Relaxed crystal structures

CsHoZnTe3 (Cmcm), relaxed in r2SCAN:
{"group": "Cmcm", "cell": {"a": 4.4, "b": 17.104, "c": 11.663}, "sites": [["Cs", "4c", 0, 0.2544, 0.25], ["Ho", "4a", 0, 0, 0], ["Zn", "4c", 0, 0.5382, 0.25], ["Te", "4c", 0, 0.942, 0.25], ["Te", "8f", 0, 0.3807, 0.5578]]}

Cs3NaTe2 (Cmcm), relaxed in r2SCAN:
{"group": "Cmcm", "cell": {"a": 5.879, "b": 18.637, "c": 11.06}, "sites": [["Cs", "8f", 0, 0.6434, 0.0358], ["Cs", "4c", 0, 0.8578, 0.25], ["Na", "4c", 0, 0.0682, 0.25], ["Te", "4a", 0, 0, 0], ["Te", "4c", 0, 0.2299, 0.25]]}

Cs2KNaTe2 (Cmcm), relaxed in r2SCAN:
{"group": "Cmcm", "cell": {"a": 5.793, "b": 17.69, "c": 11.094}, "sites": [["Cs", "8f", 0, 0.6462, 0.0415], ["K", "4c", 0, 0.8655, 0.25], ["Na", "4c", 0, 0.0733, 0.25], ["Te", "4a", 0, 0, 0], ["Te", "4c", 0, 0.2443, 0.25]]}

Cs3KTe2 (Cmcm), relaxed in r2SCAN:
{"group": "Cmcm", "cell": {"a": 5.741, "b": 18.957, "c": 12.137}, "sites": [["Cs", "8f", 0, 0.6478, 0.0303], ["Cs", "4c", 0, 0.8694, 0.25], ["K", "4c", 0, 0.0708, 0.25], ["Te", "4a", 0, 0, 0], ["Te", "4c", 0, 0.2442, 0.25]]}

Cs3AgTe2 (Cmcm), relaxed in r2SCAN:
{"group": "Cmcm", "cell": {"a": 6.047, "b": 18.367, "c": 10.123}, "sites": [["Cs", "8f", 0, 0.6344, 0.0414], ["Cs", "4c", 0, 0.8496, 0.25], ["Ag", "4c", 0, 0.0701, 0.25], ["Te", "4a", 0, 0, 0], ["Te", "4c", 0, 0.2221, 0.25]]}

Cs2RbAgTe2 (Cmcm), relaxed in r2SCAN:
{"group": "Cmcm", "cell": {"a": 5.999, "b": 17.818, "c": 10.217}, "sites": [["Cs", "8f", 0, 0.6365, 0.0454], ["Rb", "4c", 0, 0.8556, 0.25], ["Ag", "4c", 0, 0.0723, 0.25], ["Te", "4a", 0, 0, 0], ["Te", "4c", 0, 0.2293, 0.25]]}

Cs3NaTe2 (Cmcm), relaxed in PBEsol:
{"group": "Cmcm", "cell": {"a": 5.729, "b": 18.282, "c": 11.024}, "sites": [["Cs", "8f", 0, 0.6446, 0.0362], ["Cs", "4c", 0, 0.8599, 0.25], ["Na", "4c", 0, 0.0679, 0.25], ["Te", "4a", 0, 0, 0], ["Te", "4c", 0, 0.2316, 0.25]]}
